Relaxed structures from a DFT study of the aqueous cleavage of the Si-O bond of Si(CH=CH2)(OH)2-OSiH3 (a cluster model of a low-k film or a silane's monolayer) by OH⁻; 3 further explicit waters

They can include metastable forms and fragments. Learned potentials proposed many of the starting structures.

The reactants' complex (2 C, 15 H, 7 O and 2 Si atoms, charge -1, singlet), relaxed in B3LYP-D4 in a continuum of water:
26
pbc="F F F"
C 2.686 1.037 -2.507
C 1.74 0.096 -2.356
Si 0.606 -0.063 -0.89
O 0.725 -1.454 -0.121
O -0.921 0.239 -1.475
O 0.989 1.194 0.141
Si 0.53 2.716 0.528
O 0.385 -1.317 2.466
O -1.253 -3.16 -0.125
O -1.971 0.042 2.506
O -2.88 -0.924 0.062
H 2.852 1.812 -1.749
H 3.339 1.078 -3.387
H 1.636 -0.65 -3.158
H 0.567 -1.357 1.469
H -1.672 -0.131 -0.946
H 1.641 3.371 1.258
H 0.212 3.51 -0.687
H -0.671 2.695 1.404
H -1.086 -0.409 2.537
H -1.295 -3.589 -0.992
H 1.123 -0.816 2.841
H -1.767 0.983 2.393
H -0.461 -2.53 -0.175
H -2.428 -1.8 0.012
H -2.626 -0.572 0.949

The products' complex (2 C, 15 H, 7 O and 2 Si atoms, charge -1, singlet), relaxed in B3LYP-D4 in a continuum of water:
26
pbc="F F F"
C 1.989 -0.269 -4.05
C 0.77 -0.311 -3.487
Si 0.429 -0.048 -1.692
O -0.239 -1.401 -1.048
O -0.633 1.213 -1.565
O -0.772 -1.095 1.475
Si -1.323 -2.222 2.489
O 1.499 0.282 1.743
O 1.852 0.311 -0.942
O 0.165 2.762 2.074
O -1.784 1.224 0.918
H 2.142 -0.433 -5.123
H 2.889 -0.067 -3.459
H -0.089 -0.518 -4.141
H -1.487 0.295 1.2
H -1.13 1.285 -0.711
H -2.629 -1.842 3.113
H -1.548 -3.538 1.815
H -0.38 -2.486 3.62
H 0.672 -0.28 1.726
H 1.16 1.186 1.924
H 1.817 0.324 0.053
H -0.618 2.316 1.668
H 0.459 3.403 1.408
H -0.472 -1.356 -0.061
H -2.742 1.265 1.052

An intermediate (2 C, 15 H, 7 O and 2 Si atoms, charge -1, singlet), relaxed in B3LYP-D4 in a continuum of water:
26
pbc="F F F"
C -2.437 2.328 0.886
C -1.908 1.132 1.193
Si -0.587 0.185 0.231
O -1.067 -0.655 -1.183
O 1.019 0.139 0.82
O -0.122 1.558 -0.792
Si 0.885 2.815 -0.6
O 0.637 -3.504 0.887
O 0.717 -2.71 -1.789
O -0.878 -1.327 1.171
O 2.722 -0.777 -1.226
H -2.11 2.898 0.01
H -3.225 2.791 1.493
H -2.313 0.64 2.089
H -1.026 -0.068 -1.952
H 1.147 -0.54 1.497
H 0.917 3.33 0.798
H 2.287 2.488 -0.984
H 0.437 3.933 -1.476
H 0.085 -2.68 1.035
H 0.034 -2.013 -1.65
H 0.775 -3.132 -0.902
H -1.794 -1.634 1.125
H 1.472 -3.334 1.348
H 2.203 -0.365 -0.5
H 2.129 -1.498 -1.53
